Relaxed structures: BN on CdI2

In the stack, the two sheets are strained by up to about 3% to share a cell.

The stack (B21Cd7I14N21), relaxed in r2SCAN+rVV10:
63
Lattice="11.3566 0 0 -5.6783 9.8351 0 0 0 21.0753" pbc="T T F"
I 4.867 0.937 7.009
I 0.811 2.342 7.009
I 8.112 3.747 7.009
I 4.056 5.152 7.009
I 0 6.557 7.009
I -4.056 7.962 7.009
I 3.245 9.367 7.009
Cd 0 0 8.726
Cd 7.301 1.406 8.727
Cd 3.245 2.81 8.727
Cd -0.811 4.215 8.727
Cd 6.489 5.62 8.727
Cd 2.433 7.025 8.727
Cd -1.622 8.43 8.727
I 2.435 0.468 10.444
I 9.734 1.874 10.444
I 5.679 3.279 10.444
I 1.622 4.683 10.444
I -2.434 6.089 10.444
I 4.867 7.494 10.444
I 0.811 8.898 10.444
B 0.31 0.17 14.076
N 4.096 0.17 14.075
N 1.662 0.638 14.083
B 9.233 0.638 14.073
B 6.799 1.106 14.076
N 10.585 1.107 14.078
B 4.366 1.575 14.073
N 8.151 1.575 14.074
B 1.932 2.043 14.074
N 5.718 2.043 14.078
B -0.501 2.512 14.074
N 3.284 2.512 14.071
N 0.851 2.98 14.074
B 8.422 2.98 14.073
N -1.583 3.448 14.075
B 5.988 3.449 14.075
B 3.555 3.917 14.074
N 7.34 3.917 14.075
B 1.121 4.385 14.075
N 4.907 4.385 14.077
B -1.313 4.854 14.076
N 2.473 4.853 14.082
N 0.04 5.322 14.074
B 7.611 5.322 14.075
N -2.394 5.79 14.086
B 5.177 5.79 14.074
B 2.744 6.258 14.076
N 6.529 6.259 14.071
B 0.31 6.727 14.072
N 4.096 6.727 14.079
B -2.124 7.195 14.075
N 1.662 7.195 14.073
N -0.772 7.663 14.072
B 6.799 7.664 14.072
N -3.205 8.131 14.073
B 4.366 8.132 14.074
B 1.932 8.6 14.075
N 5.718 8.6 14.076
B -0.501 9.069 14.075
N 3.284 9.068 14.073
B -2.935 9.537 14.075
N 0.851 9.537 14.083
